Relaxed structures: Pm-3m SrHg(111) on P3121 AlAsO4(0001)

3 cells of SrHg(111) on 4 of AlAsO4(0001), with [11-2] along [11-20]; the film is strained by +2.5% and +2.5% in the plane and −1.0% along its normal. The learned potential PET-MAD placed the film on the substrate, for up to three pairs of terminations. DFT then relaxed up to 6 Å on each side of the interface, with the rest of the substrate held and the rest of the film rigid, and the same atoms of each slab alone.

The interface (20 Al, 20 As, 18 Hg, 80 O and 18 Sr atoms), relaxed in r2SCAN+rVV10:
156
Lattice="9.917 0 0 -4.9585 8.5884 0 0 0 44.8" pbc="T T F"
O 3.494 8.47 6.932
O 1.293 5.022 7.212
O -2.058 8.518 7.205
O -1.445 3.901 7.33
Al 4.256 1.014 7.411
O 5.781 4.18 7.374
O 5.675 0.034 7.645
Al -2.66 5.194 7.714
As 7.442 0.261 8.111
As 0.023 4.566 8.077
O 3.868 2.511 8.29
O -3.511 6.684 8.419
As 4.735 3.927 8.702
As -2.834 8.201 8.728
O -1.172 5.629 8.903
O 7.306 1.677 8.975
O 1.161 0.906 9.115
O 3.72 5.197 9.065
O 0.611 3.686 9.435
O 2.937 7.861 9.5
O -1.623 8.152 9.873
O 5.757 3.74 9.984
Al 1.283 2.336 10.278
Al 3.776 6.564 10.273
Al 6.499 2.178 10.406
Al -1.051 6.541 10.404
O 2.931 2.506 10.938
O 0.546 6.844 10.945
O 5.448 6.797 10.927
O 7.91 2.769 11.159
O 5.39 1.583 11.672
O 0.441 1.688 11.681
O -2.026 5.998 11.748
O 2.933 5.977 11.707
As -1.114 1.929 12.268
As 3.845 1.929 12.268
As -3.593 6.223 12.268
As 1.366 6.223 12.268
O 3.237 0.441 12.761
O 8.195 0.441 12.761
O 0.758 4.735 12.761
O 5.716 4.735 12.761
O -1.241 2.978 13.582
O 3.717 2.978 13.582
O -3.72 7.272 13.582
O 1.238 7.272 13.582
Al 2.241 0 14.136
Al 7.199 0 14.136
Al -0.239 4.294 14.136
Al 4.72 4.294 14.136
O 1.238 1.317 14.689
O 6.197 1.317 14.689
O -1.241 5.611 14.689
O 3.717 5.611 14.689
O 0.758 3.853 15.51
O 5.716 3.853 15.51
O -1.722 8.147 15.51
O 3.237 8.147 15.51
As 1.366 2.365 16.003
As 6.324 2.365 16.003
As -1.114 6.66 16.003
As 3.845 6.66 16.003
O 2.958 2.583 16.496
O 7.917 2.583 16.496
O 0.479 6.877 16.496
O 5.437 6.877 16.496
O 0.521 1.73 17.317
O 5.48 1.73 17.317
O -1.958 6.025 17.317
O 3 6.025 17.317
Al -1.12 1.94 17.871
Al 3.838 1.94 17.871
Al -3.6 6.235 17.871
Al 1.359 6.235 17.871
O 3.199 0.414 18.425
O 8.158 0.414 18.425
O 0.72 4.708 18.425
O 5.679 4.708 18.425
O -1.236 3.024 19.246
O 3.722 3.024 19.246
O -3.716 7.318 19.246
O 1.243 7.318 19.246
As -0.22 4.268 19.735
As 4.692 4.29 19.707
As -2.707 8.555 19.749
As 2.237 8.586 19.745
O 3.669 5.542 20.138
O 1.201 1.157 20.292
O 6.198 1.215 20.33
O -1.075 5.599 20.291
O 0.755 3.823 21.021
O 5.633 3.874 21.029
O -1.699 8.146 21.044
O 3.243 8.149 21.021
Al 3.92 6.617 21.484
Al 1.291 2.283 21.628
Al -0.839 6.738 21.601
Al 6.285 2.385 21.655
O 5.65 6.695 21.797
O 2.982 2.414 22.028
O 7.955 2.643 22.115
O 0.677 7.142 22.438
O 3.114 5.933 22.911
O -1.768 5.974 22.966
O 0.439 1.867 23.129
O 5.406 1.952 23.145
As -3.491 6.173 23.193
As 8.687 2.025 23.512
As 3.744 2.156 23.501
As 1.572 6.218 23.58
O 5.941 4.745 23.85
O 0.626 4.83 23.857
O 7.993 0.65 24.086
O 3.448 0.622 24.202
O -3.794 7.418 24.308
O 3.366 3.372 24.578
Al -1.062 5.083 24.632
O -1.267 3.263 24.725
O 1.946 6.817 25.115
Sr 5.892 0.494 25.366
Sr 4.371 5.697 25.428
Al -2.669 8.344 25.405
Sr 1.196 3.012 25.747
Hg -1.317 6.477 26.846
Hg 9.443 0.222 27.144
Hg 4.243 3.138 27.419
Sr 7.559 3.512 27.857
Sr 1.924 6.421 28.104
Sr 2.495 0.519 28.393
Hg 5.546 6.224 28.746
Hg 5.762 0.881 29.08
Hg 0.746 3.453 29.156
Sr 8.842 0.57 30.329
Sr -1.113 6.23 30.348
Sr 3.934 3.663 30.414
Hg 2.222 0.621 31.431
Hg 7.18 3.484 31.431
Hg 2.222 6.346 31.431
Sr 5.527 0.621 32.56
Sr 0.569 3.484 32.56
Sr 5.527 6.346 32.56
Hg 8.836 0.617 33.706
Hg 3.877 3.48 33.706
Hg -1.081 6.343 33.706
Sr 2.224 0.621 34.737
Sr 7.183 3.484 34.737
Sr 2.224 6.346 34.737
Hg 5.535 0.622 35.978
Hg 0.576 3.485 35.978
Hg 5.535 6.348 35.978
Sr 8.84 0.624 37.074
Sr 3.882 3.487 37.074
Sr -1.077 6.35 37.074
Hg 2.225 0.622 37.931
Hg 7.184 3.485 37.931
Hg 2.225 6.348 37.931

The strained slab of Pm-3m SrHg(111) alone (18 Hg and 18 Sr atoms), relaxed in r2SCAN+rVV10:
36
Lattice="9.917 0 0 -4.9585 8.5884 0 0 0 25.6" pbc="T T F"
Sr 5.554 0.563 6.756
Sr 0.595 3.426 6.756
Sr 5.554 6.288 6.756
Hg 8.858 0.566 7.821
Hg 3.9 3.428 7.821
Hg -1.058 6.291 7.821
Sr 2.247 0.562 9.003
Sr 7.206 3.425 9.003
Sr 2.247 6.288 9.003
Hg 5.552 0.563 10.081
Hg 0.593 3.426 10.081
Hg 5.552 6.289 10.081
Sr 8.857 0.56 11.219
Sr 3.899 3.422 11.219
Sr -1.06 6.285 11.219
Hg 2.244 0.56 12.344
Hg 7.202 3.423 12.344
Hg 2.244 6.286 12.344
Sr 5.549 0.56 13.473
Sr 0.591 3.423 13.473
Sr 5.549 6.286 13.473
Hg 8.858 0.557 14.619
Hg 3.899 3.419 14.619
Hg -1.059 6.282 14.619
Sr 2.246 0.56 15.65
Sr 7.205 3.423 15.65
Sr 2.246 6.286 15.65
Hg 5.557 0.561 16.89
Hg 0.598 3.424 16.89
Hg 5.557 6.287 16.89
Sr 8.862 0.563 17.987
Sr 3.904 3.426 17.987
Sr -1.055 6.289 17.987
Hg 2.247 0.561 18.844
Hg 7.206 3.424 18.844
Hg 2.247 6.287 18.844

The interface (20 Al, 20 As, 18 Hg, 80 O and 18 Sr atoms), relaxed in r2SCAN+rVV10:
156
Lattice="9.917 0 0 -4.9585 8.5884 0 0 0 44.8" pbc="T T F"
O 3.494 8.47 6.731
O 1.293 5.022 7.011
O -2.058 8.518 7.004
O -1.445 3.901 7.128
Al 4.256 1.014 7.21
O 5.781 4.18 7.173
O 5.675 0.034 7.443
Al -2.66 5.194 7.513
As 7.442 0.261 7.91
As 0.023 4.566 7.876
O 3.868 2.511 8.088
O -3.511 6.684 8.218
As 4.735 3.927 8.501
As -2.834 8.201 8.526
O -1.172 5.629 8.702
O 7.306 1.677 8.774
O 1.161 0.906 8.914
O 3.72 5.197 8.864
O 0.611 3.686 9.233
O 2.937 7.861 9.299
O -1.623 8.152 9.672
O 5.757 3.74 9.782
Al 1.283 2.336 10.077
Al 3.776 6.564 10.072
Al 6.499 2.178 10.204
Al -1.051 6.541 10.203
O 2.931 2.506 10.737
O 0.546 6.844 10.744
O 5.448 6.797 10.726
O 7.91 2.769 10.958
O 5.39 1.583 11.471
O 0.441 1.688 11.479
O -2.026 5.998 11.546
O 2.933 5.977 11.506
As -1.114 1.929 12.066
As 3.845 1.929 12.066
As -3.593 6.223 12.066
As 1.366 6.223 12.066
O 3.237 0.441 12.559
O 8.195 0.441 12.559
O 0.758 4.735 12.559
O 5.716 4.735 12.559
O -1.241 2.978 13.38
O 3.717 2.978 13.38
O -3.72 7.272 13.38
O 1.238 7.272 13.38
Al 2.241 0 13.934
Al 7.199 0 13.934
Al -0.239 4.294 13.934
Al 4.72 4.294 13.934
O 1.238 1.317 14.488
O 6.197 1.317 14.488
O -1.241 5.611 14.488
O 3.717 5.611 14.488
O 0.758 3.853 15.309
O 5.716 3.853 15.309
O -1.722 8.147 15.309
O 3.237 8.147 15.309
As 1.366 2.365 15.802
As 6.324 2.365 15.802
As -1.114 6.66 15.802
As 3.845 6.66 15.802
O 2.958 2.583 16.295
O 7.917 2.583 16.295
O 0.479 6.877 16.295
O 5.437 6.877 16.295
O 0.521 1.73 17.116
O 5.48 1.73 17.116
O -1.958 6.025 17.116
O 3 6.025 17.116
Al -1.12 1.94 17.67
Al 3.838 1.94 17.67
Al -3.6 6.235 17.67
Al 1.359 6.235 17.67
O 3.199 0.414 18.224
O 8.158 0.414 18.224
O 0.72 4.708 18.224
O 5.679 4.708 18.224
O -1.236 3.024 19.045
O 3.722 3.024 19.045
O -3.716 7.318 19.045
O 1.243 7.318 19.045
As -0.251 4.295 19.537
As 4.711 4.292 19.541
As -2.747 8.588 19.515
As 2.232 8.575 19.528
O 1.246 1.295 19.959
O 6.216 1.258 20.015
O -1.233 5.539 20.077
O 3.724 5.532 20.078
O 5.687 3.843 20.836
O 0.76 3.876 20.816
O -1.819 8.194 20.844
O 3.205 8.193 20.835
Al 1.466 2.362 21.311
Al 6.367 2.332 21.375
Al -1.247 6.66 21.446
Al 3.92 6.692 21.41
O 8.01 2.664 21.933
O 0.398 7.147 21.881
O 3.072 2.525 21.992
O 5.532 6.921 21.959
O 5.518 1.712 22.813
O 0.626 1.792 22.759
O 2.873 6.214 22.812
O -2.043 5.923 22.857
As -0.985 2.015 23.192
As 1.244 6.577 23.214
As 3.879 1.777 23.277
As 6.016 5.845 23.373
O 0.484 5.095 23.611
O 3.244 0.284 23.724
O 8.157 0.756 23.912
Al -1.32 4.966 24.277
O -0.879 3.176 24.437
O -3.876 7.241 24.542
O 3.89 2.758 24.641
O 1.308 7.532 24.564
O 6.952 4.647 24.795
Sr 1.577 3.45 25.114
Sr 6.421 2.441 25.224
Al -2.541 8.185 25.221
Sr 3.686 7.468 25.272
Hg -0.622 6.479 26.29
Hg 0.721 1.222 27.346
Hg 1.227 7.813 27.852
Hg 2.383 4.787 27.981
Hg 7.717 1.587 28.122
Hg -2.79 7.216 28.137
Sr 3.832 1.616 28.774
Sr -0.942 4.396 28.912
Sr 4.075 7.236 29.294
Hg 0.615 1.554 30.33
Hg 5.578 4.331 30.264
Hg 0.455 7.146 30.473
Sr 7.22 1.52 31.386
Sr 2.261 4.382 31.386
Sr -2.697 7.245 31.386
Hg 3.914 1.52 32.514
Hg -1.044 4.382 32.514
Hg 3.914 7.245 32.514
Sr 0.609 1.519 33.644
Sr 5.568 4.382 33.644
Sr 0.609 7.245 33.644
Hg 7.221 1.522 34.785
Hg 2.263 4.385 34.785
Hg -2.696 7.248 34.785
Sr 3.918 1.522 35.856
Sr -1.041 4.385 35.856
Sr 3.918 7.248 35.856
Hg 0.612 1.524 37.041
Hg 5.57 4.386 37.041
Hg 0.612 7.249 37.041
Sr 7.225 1.522 38.11
Sr 2.266 4.385 38.11
Sr -2.692 7.248 38.11

The strained slab of Pm-3m SrHg(111) alone (18 Hg and 18 Sr atoms), relaxed in r2SCAN+rVV10:
36
Lattice="9.917 0 0 -4.9585 8.5884 0 0 0 25.6" pbc="T T F"
Hg 3.595 1.556 6.936
Hg -1.364 4.418 6.936
Hg 3.595 7.281 6.936
Sr 0.285 1.55 7.606
Sr 5.244 4.413 7.606
Sr 0.285 7.276 7.606
Hg 6.885 1.531 8.609
Hg 1.927 4.394 8.609
Hg -3.032 7.257 8.609
Sr 3.59 1.551 10.004
Sr -1.368 4.414 10.004
Sr 3.59 7.277 10.004
Hg 0.294 1.569 10.961
Hg 5.253 4.432 10.961
Hg 0.294 7.294 10.961
Sr 6.907 1.571 12.125
Sr 1.949 4.434 12.125
Sr -3.01 7.297 12.125
Hg 3.601 1.571 13.254
Hg -1.357 4.434 13.254
Hg 3.601 7.297 13.254
Sr 0.297 1.571 14.383
Sr 5.255 4.434 14.383
Sr 0.297 7.297 14.383
Hg 6.908 1.574 15.524
Hg 1.95 4.437 15.524
Hg -3.009 7.3 15.524
Sr 3.605 1.574 16.595
Sr -1.354 4.437 16.595
Sr 3.605 7.299 16.595
Hg 0.299 1.576 17.78
Hg 5.257 4.438 17.78
Hg 0.299 7.301 17.78
Sr 6.912 1.574 18.849
Sr 1.954 4.437 18.849
Sr -3.005 7.3 18.849
